Relaxed surfaces of Zn4B6O13 (I-43m)

Miller indices refer to the conventional cell with roughly a = 7.5 Å. A slab's termination, or an adsorbate's site, needn't be the most stable one. Unless it was free, the lattice is the bulk crystal's, which may come from another functional.

A (110) slab (24 B, 52 O and 16 Zn atoms), relaxed in PBEsol with the first 34 atoms held:
92
Lattice="6.4639 0 0 -2.1546 12.1884 0 0 0 24.4955" pbc="T T F"
Zn 3.652 1.188 10.638
O 0.838 1.373 10.638
Zn -0.183 3.047 10.638
O 4.309 3.047 10.638
O 0.581 5.761 10.638
Zn -0.657 7.283 10.638
O 2.993 7.467 10.638
O 0 9.141 10.638
Zn 1.971 9.141 10.638
O 2.735 11.856 10.638
B 1.077 0.762 11.957
B 1.077 5.332 11.957
B 3.232 6.856 11.957
B 3.232 11.427 11.957
O 2.522 0.504 12.088
O 0.838 3.884 12.088
O 2.522 5.574 12.115
O 4.677 6.598 12.088
O 2.993 9.978 12.088
O -1.787 11.668 12.115
Zn 3.652 3.976 12.248
Zn -0.657 10.071 12.248
O 4.677 0.016 12.989
O 0.581 1.69 12.989
O 0.368 6.11 12.989
O 2.735 7.784 12.989
B 3.232 0 13.277
B 1.077 3.047 13.277
B -1.077 6.094 13.277
B 3.232 9.141 13.277
O 2.522 3.063 13.565
O 4.89 4.737 13.565
O 4.677 9.157 13.565
O 0.581 10.831 13.565
O 2.043 3.223 7.143
O 4.847 5.258 7.184
Zn -1.56 11.478 7.225
Zn 3.197 4.585 7.498
O 4.534 9.52 7.506
O 0.358 11.056 7.495
B 1.181 2.962 8.12
O 0.623 1.647 8.25
B -1.044 5.969 8.153
B 3.436 9.095 8.245
B 1.071 11.97 8.245
O 2.449 12.094 8.246
O 0.318 6.12 8.303
O 2.865 7.878 8.26
Zn -0.52 9.816 8.907
O 0.796 3.87 9.12
O 2.507 5.615 9.086
O 2.53 0.537 9.176
O 4.683 6.666 9.157
O 2.921 10.004 9.185
O -1.803 11.664 9.179
B 1.047 0.806 9.339
B 1.072 5.384 9.274
B 3.209 6.865 9.282
B 3.194 11.455 9.339
Zn 5.827 0.898 14.313
Zn 1.547 6.94 14.338
O 4.666 2.503 14.434
O 0.403 8.586 14.351
O 2.995 0.832 14.474
O 0.343 3.532 14.481
O 5.142 6.929 14.476
O 2.551 9.665 14.469
B 3.218 2.296 14.553
B 5.36 3.807 14.555
B -1.053 8.363 14.564
B 1.104 9.85 14.554
O 2.252 5.936 15.76
Zn -0.092 12.012 15.848
O 0.092 0.011 15.93
O 2.709 2.728 15.895
O -1.436 8.864 15.917
O 0.834 10.386 15.912
Zn 1.395 4.312 15.971
O 5.045 4.317 15.959
Zn 4.086 6.21 16.106
Zn 3.621 10.246 16.107
B 5.347 3.384 16.935
B 3.218 2.068 17.017
B -0.815 8.181 17.049
B 1.225 9.629 17.103
Zn 0.563 1.408 17.207
O 0.201 3.245 17.295
O 5.19 6.995 17.407
O 2.479 1.036 17.524
O 4.456 2.459 17.501
O 2.472 9.786 17.524
O 0.271 8.807 17.651

A (110) slab (12 B, 26 O and 8 Zn atoms), relaxed in PBEsol:
46
Lattice="6.4639 0 0 -2.1546 6.0942 0 0 0 24.4955" pbc="T T F"
O -1.201 4.46 7.186
B 3.988 4.036 7.412
O 3.705 2.72 7.602
O 3.032 5.027 7.793
O 0.415 0.598 8.093
B -0.843 5.423 8.179
O 0.455 5.921 8.201
Zn 2.206 1.711 8.276
B 5.666 0.08 8.437
O 4.926 0.443 9.544
Zn 1.464 4.86 9.454
O -1.219 4.736 9.556
Zn 4.154 3.098 9.678
O 2.164 3.058 9.792
B 5.446 0.795 10.905
B -1.01 5.333 10.896
O 0.409 0.515 11.047
O 5.229 2.237 11.044
O 0.419 5.594 11.054
Zn 1.505 2.125 11.308
O 4.709 0.012 11.898
O -1.534 4.4 11.92
B 3.278 0.017 12.224
B -1.031 3.064 12.272
O 2.775 1.353 12.575
O 0.4 3.059 12.597
Zn 3.66 5.172 13.187
O 4.728 2.547 13.442
O 2.564 3.562 13.448
O 0.92 5.284 13.452
B 3.299 2.286 13.599
B 1.136 3.842 13.59
O 0.01 0.011 14.703
Zn 2 0.05 14.818
O 3.09 1.689 14.94
Zn 5.773 1.813 15.041
O 0.617 3.49 14.951
B 1.357 3.127 16.058
Zn 4.361 4.758 16.22
B 3.466 2.376 16.316
O 4.764 2.874 16.294
O 2.57 3.645 16.402
O 0.877 1.98 16.703
O -0.604 5.767 16.894
B 1.833 0.989 17.083
O 3.108 1.413 17.31

A (110) slab (12 B, 26 O and 8 Zn atoms), relaxed in PBEsol with the first 23 atoms held:
46
Lattice="6.4639 0 0 -2.1546 6.0942 0 0 0 23.7545" pbc="T T F"
O 0 0 9.897
Zn 1.971 0 9.897
O 2.993 1.674 9.897
Zn -0.657 1.859 9.897
O 0.581 3.38 9.897
B 3.232 2.285 11.217
B 1.077 3.809 11.217
O 4.677 2.543 11.347
O 0.838 5.257 11.347
O 2.522 3.567 11.374
Zn 3.652 5.165 11.507
O 2.735 1.357 12.248
O 0.368 3.031 12.248
B 3.232 0 12.536
B -1.077 3.047 12.536
O 4.89 4.404 12.824
O 2.522 6.078 12.824
Zn 1.497 2.118 13.565
O 0.368 0.52 13.697
O 5.148 2.21 13.725
O 0.368 5.59 13.725
B 5.387 0.762 13.855
B -1.077 5.332 13.855
O 4.801 3.791 6.416
O 1.973 5.79 6.416
Zn 3.158 4.466 6.701
B 3.3 0.039 7.409
B -1.064 3.124 7.409
O 2.761 1.295 7.552
O 0.301 3.035 7.552
O 4.665 2.477 8.424
O 2.502 3.538 8.356
O 0.78 5.224 8.425
B 3.191 2.251 8.522
B 1.059 3.758 8.523
Zn 1.606 4.947 15.028
Zn 4.132 2.95 15.215
O 2.164 3.075 15.246
O -1.355 4.72 15.193
O 5.001 0.33 15.27
B 5.807 0.903 16.272
B -0.882 5.399 16.323
O 5.513 2.19 16.605
Zn 0.741 3.122 16.662
O 0.349 5.08 16.801
O 0.456 0.302 16.852

A (111) slab (30 B, 65 O and 20 Zn atoms), relaxed in PBEsol with the first 46 atoms held:
115
Lattice="10.5555 0 0 5.2777 9.1413 0 0 0 24.293" pbc="T T F"
O 9.106 2.543 10.15
O 12.005 2.543 10.15
O 6.755 6.614 10.15
O 14.356 6.614 10.15
O 8.205 9.125 10.15
O 12.906 9.125 10.15
O 5.278 0.333 10.362
O 2.927 4.404 10.362
O 7.628 4.404 10.362
O 3.828 2.21 10.62
O 6.727 2.21 10.62
O 5.278 4.721 10.62
B 3.958 0.762 10.859
B 6.597 0.762 10.859
B 2.639 3.047 10.859
B 7.917 3.047 10.859
B 3.958 5.332 10.859
B 6.597 5.332 10.859
Zn 10.555 1.859 11.279
Zn 6.887 8.212 11.279
Zn 14.223 8.212 11.279
Zn 10.555 6.094 11.753
O 0 0 11.936
O 3.8 0.52 12.304
O 6.755 0.52 12.304
O 2.351 3.031 12.304
O 8.205 3.031 12.304
O 3.828 5.59 12.304
O 6.727 5.59 12.304
O 10.555 3.38 12.517
O 8.205 7.451 12.517
O 12.906 7.451 12.517
O 9.106 5.257 12.775
O 12.005 5.257 12.775
O 10.555 7.768 12.775
B 9.236 3.809 13.014
B 11.875 3.809 13.014
B 7.917 6.094 13.014
B 13.194 6.094 13.014
B 9.236 8.38 13.014
B 11.875 8.38 13.014
Zn 3.668 2.118 13.434
Zn 6.887 2.118 13.434
Zn 5.278 4.906 13.434
Zn 0 0 13.908
O 5.278 3.047 14.091
Zn 5.28 1.043 7.663
O 5.278 3.047 7.71
Zn 3.541 4.047 7.663
Zn 7.012 4.051 7.663
Zn 0 0 7.985
O 8.863 3.584 7.957
O 12.245 3.585 7.958
O 7.538 5.885 7.958
O 13.575 5.884 7.957
O 9.228 8.815 7.957
O 11.884 8.812 7.958
O 2.353 1.36 8.174
O 8.202 1.358 8.174
O 5.279 6.424 8.174
O 10.555 1.836 8.359
O 6.868 8.224 8.359
O 14.243 8.223 8.359
B 7.833 0.049 8.613
B 2.722 0.051 8.613
B 1.404 2.333 8.613
B 9.15 2.332 8.613
B 3.96 6.758 8.613
B 6.597 6.759 8.613
Zn 9.009 5.199 9.008
Zn 12.104 5.202 9.008
Zn 10.554 7.881 9.008
Zn 5.278 3.047 9.672
O 10.555 6.094 9.818
O 9.06 3.56 14.486
O 12.051 3.559 14.486
O 7.612 6.066 14.486
O 13.498 6.066 14.486
O 9.108 8.657 14.486
O 12.003 8.657 14.486
O 2.357 1.361 14.729
O 8.199 1.361 14.729
O 5.278 6.42 14.729
O 10.556 1.676 14.964
O 6.729 8.303 14.964
O 14.382 8.303 14.964
B 9.262 2.274 15.191
B 11.85 2.274 15.191
B 6.6 6.884 15.191
B 14.511 6.884 15.191
B 7.894 9.125 15.191
B 13.217 9.125 15.191
Zn 9.065 5.234 15.466
Zn 12.046 5.234 15.466
Zn 10.555 7.815 15.466
Zn 5.278 3.047 15.963
O 10.555 6.094 16.172
O 2.993 0.001 16.641
O 7.563 0.001 16.641
O 1.498 2.591 16.641
O 9.058 2.591 16.641
O 3.783 6.549 16.641
O 6.773 6.549 16.641
B 3.972 0.811 16.991
B 6.584 0.811 16.991
B 2.688 3.034 16.991
B 7.867 3.034 16.991
B 3.994 5.296 16.991
B 6.561 5.296 16.991
O 5.278 0.317 17.101
O 3.857 2.227 17.136
O 6.699 2.227 17.136
O 2.913 4.412 17.101
O 7.642 4.412 17.101
O 5.278 4.688 17.136

A (211) slab (24 B, 52 O and 16 Zn atoms), relaxed in PBEsol with the first 38 atoms held:
92
Lattice="6.4639 0 0 0 10.5555 0 0 0 26.1284" pbc="T T F"
O 5.148 1.45 10.87
B 3.232 3.958 10.945
B 3.232 6.597 10.945
O 5.148 9.106 10.87
O 4.677 3.828 11.203
O 4.677 6.727 11.203
O 2.155 0 11.707
Zn 4.126 0 11.707
B 5.387 2.639 11.707
O 0.368 2.927 11.691
O 0.368 7.628 11.691
B 5.387 7.917 11.707
O 0.581 5.278 12.04
O 2.522 3.8 12.227
O 2.522 6.755 12.227
B 1.077 3.958 12.469
B 1.077 6.597 12.469
O 4.89 2.351 13.064
O 4.89 8.205 13.064
O 5.148 0 13.381
Zn 1.497 0 13.566
Zn 3.652 3.668 13.825
Zn 3.652 6.887 13.825
O 0.838 3.828 13.917
O 0.838 6.727 13.917
B 5.387 1.319 13.992
B 5.387 9.236 13.992
O 0.368 1.45 14.25
O 0.368 9.106 14.25
O 2.522 2.351 14.738
O 2.522 8.205 14.738
B 1.077 2.639 14.754
O 4.309 5.278 14.754
Zn 6.281 5.278 14.754
B 1.077 7.917 14.754
O 2.735 0 15.087
O 4.677 1.477 15.274
O 4.677 9.078 15.274
O 0.435 2.473 6.906
O 0.879 0.07 7.308
Zn 5.639 3.573 7.657
Zn 3.481 0.183 7.817
B 0.96 1.524 7.757
O 3.072 6.749 7.823
O 3.449 4.014 7.882
O 2.465 1.719 7.979
Zn 4.857 6.194 8.117
O 2.485 9.098 8.078
B 1.162 9.603 8.129
Zn 2.025 5.224 8.459
B 3.301 2.788 8.619
O 6.405 5.226 8.62
O 4.683 8.193 8.624
O 4.661 2.237 8.656
B 3.218 7.908 8.664
O 4.918 10.515 9.006
O 0.385 9.055 9.145
O 0.374 1.48 9.184
B 5.422 1.309 9.44
B 5.379 9.195 9.408
O 2.737 2.964 9.996
O 2.748 7.684 10.041
O 2.977 5.297 10.328
Zn 5.841 5.245 10.524
Zn 1.514 1.639 10.736
Zn 1.501 8.933 10.844
B 3.222 1.284 15.519
B 3.228 9.242 15.545
O 0.581 2.929 16.113
O 0.546 7.618 16.107
O 0.941 5.27 16.392
Zn 3.429 5.418 16.493
Zn 5.942 1.453 16.823
Zn 5.706 8.959 16.917
O 3.015 1.486 16.973
B 1.079 3.952 17.044
O 3.05 9.148 16.955
B 1.079 6.628 17.071
B 3.34 2.706 17.433
O 2.542 3.819 17.357
O 2.492 6.795 17.352
O 6.456 10.492 17.738
O 4.662 2.889 17.901
B 3.123 8.036 17.934
O 4.624 7.653 18.021
B 5.449 4.022 18.142
O 4.811 5.263 18.09
B 5.415 6.559 18.19
O 0.308 3.833 18.265
O 0.282 6.699 18.269
Zn 1.566 9.799 18.347
O 2.576 8.5 19.124

A (321) slab (36 B, 78 O and 24 Zn atoms), relaxed in PBEsol with the first 54 atoms held:
138
Lattice="6.4639 0 0 -2.1546 16.1237 0 0 0 26.2598" pbc="T T F"
O 2.993 3.139 10.96
Zn 5.807 3.104 11.141
O 2.735 5.507 11.093
O 0.368 9.99 11.103
B 3.232 1.728 11.311
B -1.077 9.789 11.311
O 0 13.82 11.311
Zn 1.971 13.82 11.311
O 4.677 1.551 11.539
B 5.387 0.288 11.809
O 0.368 0.574 11.848
B 3.232 4.319 11.809
O 4.677 4.398 12.087
Zn 1.497 6.657 12.089
O 5.148 6.796 12.21
O 2.735 11.256 12.199
O 2.522 1.33 12.54
O 0.581 2.816 12.635
O 0.368 5.191 12.737
Zn 1.497 9.818 12.697
B 1.077 1.44 12.807
B 5.387 5.471 12.807
O 5.148 9.644 12.757
O 2.993 13.504 12.954
O 2.522 4.232 13.098
Zn -0.657 13.469 13.136
O 2.735 15.872 13.088
B 1.077 4.031 13.305
O 2.155 8.062 13.305
Zn 4.126 8.062 13.305
B 3.232 12.093 13.305
O 4.677 11.916 13.534
B -1.077 10.653 13.804
O 0.368 10.939 13.843
B 3.232 14.684 13.804
Zn 3.652 0.898 14.083
O -1.787 14.763 14.082
O 0.838 1.038 14.204
O 4.89 5.497 14.194
O 2.522 11.695 14.534
O 0.581 13.182 14.63
Zn 3.652 4.06 14.692
O 0.368 15.556 14.731
O 0.838 3.885 14.752
B 1.077 11.805 14.802
B -1.077 15.836 14.802
O 5.148 7.746 14.949
Zn 1.497 7.711 15.131
O 4.89 10.114 15.082
O 2.522 14.597 15.093
Zn -0.183 2.303 15.3
O 4.309 2.303 15.3
B 5.387 6.334 15.3
B 1.077 14.396 15.3
O -1.272 14.682 6.977
O 0.351 1.028 7.184
O 0.35 13.02 7.444
Zn 1.356 14.769 7.477
B -1.012 13.533 7.585
B -1.234 16.064 7.757
O 2.468 12.051 7.87
O 2.426 0.03 8.012
Zn 5.57 2.095 8.132
B 1.136 12.017 8.102
O 0.347 6.55 8.23
O 3.458 2.261 8.272
O 4.688 12.794 8.479
O 4.656 0.406 8.749
Zn 5.622 5.166 8.739
O 2.732 14.247 8.667
B 3.298 0.977 8.802
O 3.45 4.92 8.787
B 3.226 12.888 8.778
O 0.883 8.855 8.932
Zn 2.177 3.506 9.027
O 0.523 11.246 9.05
O -1.797 15.644 9.128
B 0.938 7.379 9.181
O 0.048 3.449 9.318
O 2.435 7.091 9.332
B 3.25 15.493 9.346
Zn 3.416 8.627 9.458
B 3.29 5.936 9.742
B 1.051 9.953 9.761
O 4.669 6.458 9.895
O 2.51 10.173 10.084
O 2.756 0.896 10.212
Zn -0.702 12.381 10.153
O 3.024 12.539 10.211
O 0.374 7.165 10.603
Zn -0.639 15.632 10.637
O 4.873 8.611 10.68
B 5.416 7.222 10.82
O 4.671 10.956 10.776
B 3.228 11.218 10.804
O 3.004 15.364 10.806
O 0.361 6.146 15.6
B 1.068 4.876 15.795
B -1.067 8.934 15.766
O 2.516 5.145 15.913
O 0.379 8.993 16.084
Zn 3.53 11.168 16.098
O 0.907 11.402 16.218
O -1.574 15.858 16.216
Zn 3.834 14.2 16.488
O 4.658 5.928 16.563
O 2.696 7.409 16.71
B 3.217 6.069 16.814
O 0.854 14.27 16.777
O 1.001 1.983 16.937
Zn 3.317 1.984 16.906
B 1.026 10.06 16.885
O 4.671 8.865 17.025
O 2.468 9.772 16.98
O 0.557 4.321 17.106
O 4.271 12.57 17.218
B 1.063 0.529 17.333
B 3.296 8.632 17.411
Zn -0.513 11.888 17.422
B 1.173 15.359 17.492
O 2.509 0.327 17.673
B 1.053 3.173 17.846
Zn -0.497 5.744 17.998
O 2.483 15.469 17.994
O 2.502 3.252 18.244
O 0.313 10.273 18.173
O 2.982 5.618 18.272
B 5.412 0.421 18.39
O 0.272 0.245 18.504
O 4.782 1.679 18.545
B 3.312 4.323 18.498
Zn -0.783 8.72 18.649
O 3.397 8.41 18.847
B 5.408 2.894 18.868
O 4.633 4.054 18.895
O 0.266 3.023 19.048
Zn 1.898 7.401 19.054
O 0.103 7.082 19.162

A (110) slab (24 B, 52 O and 16 Zn atoms), relaxed in PBEsol:
92
Lattice="6.4639 0 0 -2.1546 12.1884 0 0 0 24.4955" pbc="T T F"
Zn 1.553 7.896 6.814
Zn -1.056 7.3 6.882
O 3.373 7.531 6.937
O 0 8.929 6.939
O 0.539 6.109 6.97
B 0.978 5.446 8.176
O 0.845 3.98 8.339
O 2.476 5.704 8.308
B 3.316 6.929 8.253
O -1.762 11.69 8.301
O 2.513 0.508 8.425
O 3.035 10.044 8.427
O 4.687 6.542 8.521
Zn -0.463 9.89 8.463
B 1.174 0.642 8.594
B 3.376 11.328 8.631
Zn 3.453 4.262 8.872
O 0.529 1.715 9.159
O 4.731 0.063 9.278
O 2.758 7.831 9.302
O 0.379 6.094 9.416
B 1.026 3.148 9.46
B 3.246 -0.001 9.569
B 3.267 9.163 9.579
B -1.037 6.132 9.675
O 2.473 3.021 9.866
O 4.725 9.203 9.877
O 0.612 10.834 9.866
O 4.889 4.762 9.968
Zn 1.54 7.043 10.621
Zn 5.81 1.074 10.667
O 3.006 0.823 10.783
O 4.619 2.556 10.8
O 0.336 3.486 10.751
O 5.157 6.987 10.845
O 0.407 8.646 10.778
O 2.562 9.685 10.788
B 3.179 2.276 10.926
B 5.381 3.814 10.937
B -1.048 8.432 10.933
B 1.114 9.919 10.921
O 0.007 0.085 12.248
O 2.654 2.684 12.248
Zn 1.415 4.231 12.248
O 5.208 4.435 12.248
O 2.162 6.064 12.248
Zn 4.129 6.11 12.248
O -1.524 8.904 12.248
Zn 3.662 10.367 12.248
O 0.883 10.543 12.248
Zn -0.162 12.176 12.248
B 3.179 2.276 13.569
B 5.381 3.814 13.558
B -1.048 8.432 13.563
B 1.114 9.919 13.575
O 3.006 0.823 13.713
O 4.619 2.556 13.696
O 0.336 3.486 13.745
O 5.157 6.987 13.65
O 0.407 8.646 13.718
O 2.562 9.685 13.708
Zn 5.81 1.074 13.829
Zn 1.54 7.043 13.874
O 4.889 4.762 14.527
O 2.473 3.021 14.63
O 4.725 9.203 14.618
O 0.612 10.834 14.629
B -1.037 6.132 14.821
B 3.246 -0.001 14.926
B 3.267 9.163 14.917
B 1.026 3.148 15.035
O 0.379 6.094 15.08
O 4.731 0.063 15.218
O 2.758 7.831 15.193
O 0.529 1.715 15.336
Zn 3.453 4.262 15.624
B 1.174 0.642 15.901
B 3.376 11.328 15.865
O 4.687 6.542 15.974
Zn -0.463 9.89 16.033
O 2.513 0.508 16.07
O 3.035 10.044 16.068
O 0.845 3.98 16.157
O 2.476 5.704 16.187
B 3.316 6.929 16.243
O -1.762 11.69 16.195
B 0.978 5.446 16.32
O 0.539 6.109 17.525
Zn -1.056 7.3 17.614
O 3.373 7.531 17.559
O 0 8.929 17.557
Zn 1.553 7.896 17.682
